Relaxed structures: Si0.96875Sn0.03125/Si0.40625Ge0.59375 on Si(110)

Each layer is strained to the substrate's lattice, and an alloy is one quasirandom cell.

A superlattice of the two layers (Ge38Si88Sn2), relaxed in r2SCAN:
128
Lattice="7.682 0 0 0 10.864 0 0 0 31.3925" pbc="T T T"
Si 1.92 4.082 0.963
Si 5.762 4.093 0.989
Si 3.842 5.43 0.956
Si 7.681 5.442 0.971
Si 1.922 9.508 1.005
Si 5.762 9.492 0.982
Si 3.845 10.844 1.009
Si 7.68 10.833 0.98
Si 0 1.362 2.858
Si 3.842 1.364 2.907
Si 1.909 2.707 2.874
Si 5.774 2.706 2.884
Si 0.002 6.786 2.906
Si 3.839 6.785 2.862
Si 1.919 8.143 2.918
Si 5.764 8.14 2.908
Si 3.841 5.324 4.68
Si 3.842 0.012 4.838
Si 0 0.053 4.797
Si 1.898 4.038 4.806
Si 5.785 4.04 4.812
Si 0.001 5.435 4.832
Si 1.899 9.546 4.816
Si 5.784 9.544 4.807
Sn 3.841 6.787 6.736
Si 0 1.363 6.767
Si 3.842 1.359 6.771
Si 1.922 2.72 6.764
Si 5.761 2.722 6.769
Si 0.001 6.798 6.763
Si 1.805 8.258 6.765
Si 5.878 8.257 6.758
Si 0 0.032 8.723
Si 3.841 0.005 8.7
Si 1.902 4.051 8.714
Si 5.781 4.052 8.718
Si 0 5.444 8.701
Si 1.903 9.532 8.723
Si 5.779 9.532 8.717
Si 3.841 5.348 8.807
Si 0 1.36 10.643
Si 3.842 1.358 10.63
Si 1.903 2.696 10.628
Si 5.779 2.697 10.633
Si 0 6.793 10.633
Si 3.841 6.785 10.643
Si 1.919 8.151 10.64
Si 5.764 8.151 10.632
Si 1.9 4.049 12.543
Si 3.842 5.339 12.474
Si 5.779 9.538 12.544
Si 3.842 0.008 12.561
Si 7.681 0.034 12.565
Si 5.783 4.047 12.551
Si 0 5.434 12.557
Si 1.902 9.541 12.551
Si 0.002 1.358 14.528
Si 3.838 1.377 14.476
Si 1.916 2.713 14.482
Si 5.765 2.712 14.493
Si 0.003 6.803 14.474
Sn 3.839 6.798 14.529
Si 1.799 8.249 14.493
Si 5.883 8.242 14.482
Ge 3.837 0.027 16.448
Si 0.003 0.09 16.527
Ge 1.89 4.006 16.497
Ge 5.789 4.018 16.503
Ge 0.004 5.504 16.489
Ge 1.865 9.504 16.513
Ge 5.816 9.526 16.479
Ge 3.835 5.386 16.659
Ge 3.849 1.3 18.515
Si 7.672 1.278 18.538
Ge 1.876 2.671 18.522
Ge 5.805 2.699 18.538
Si 0.02 6.805 18.495
Si 3.817 6.81 18.542
Si 1.914 8.157 18.505
Ge 5.765 8.167 18.511
Si 1.915 9.488 20.446
Ge 1.91 4.054 20.509
Si 5.772 4.079 20.469
Ge 3.862 5.455 20.488
Ge 7.66 5.48 20.479
Si 5.767 9.495 20.507
Si 0.003 10.822 20.471
Si 3.837 10.809 20.476
Ge 3.814 1.329 22.424
Ge 5.767 2.738 22.432
Ge 1.889 8.174 22.44
Si 5.793 8.177 22.45
Ge 0.025 1.306 22.459
Si 1.913 2.714 22.464
Ge 3.87 6.811 22.488
Si 7.655 6.805 22.458
Ge 1.91 4.037 24.443
Ge 5.798 9.483 24.442
Si -0.001 0.025 24.48
Ge 3.843 0.003 24.457
Ge 5.77 4.058 24.473
Ge 0.003 5.502 24.46
Ge 3.835 5.469 24.5
Ge 1.886 9.48 24.494
Ge 3.85 1.307 26.495
Si 7.674 1.282 26.453
Ge 1.883 2.685 26.463
Ge 5.801 2.708 26.488
Si 0.023 6.799 26.468
Si 3.816 6.809 26.458
Si 1.915 8.149 26.483
Ge 5.765 8.156 26.486
Si 5.775 4.07 28.43
Ge 3.861 5.44 28.393
Si 1.912 9.491 28.412
Si 0.005 10.841 28.402
Ge 1.908 4.042 28.47
Ge 7.661 5.479 28.452
Si 5.772 9.501 28.469
Si 3.837 10.813 28.453
Ge 0.023 1.313 30.393
Ge 3.818 1.312 30.419
Si 1.92 2.721 30.443
Ge 5.761 2.748 30.407
Ge 3.873 6.792 30.402
Si 7.654 6.798 30.442
Ge 1.897 8.18 30.412
Si 5.787 8.188 30.422
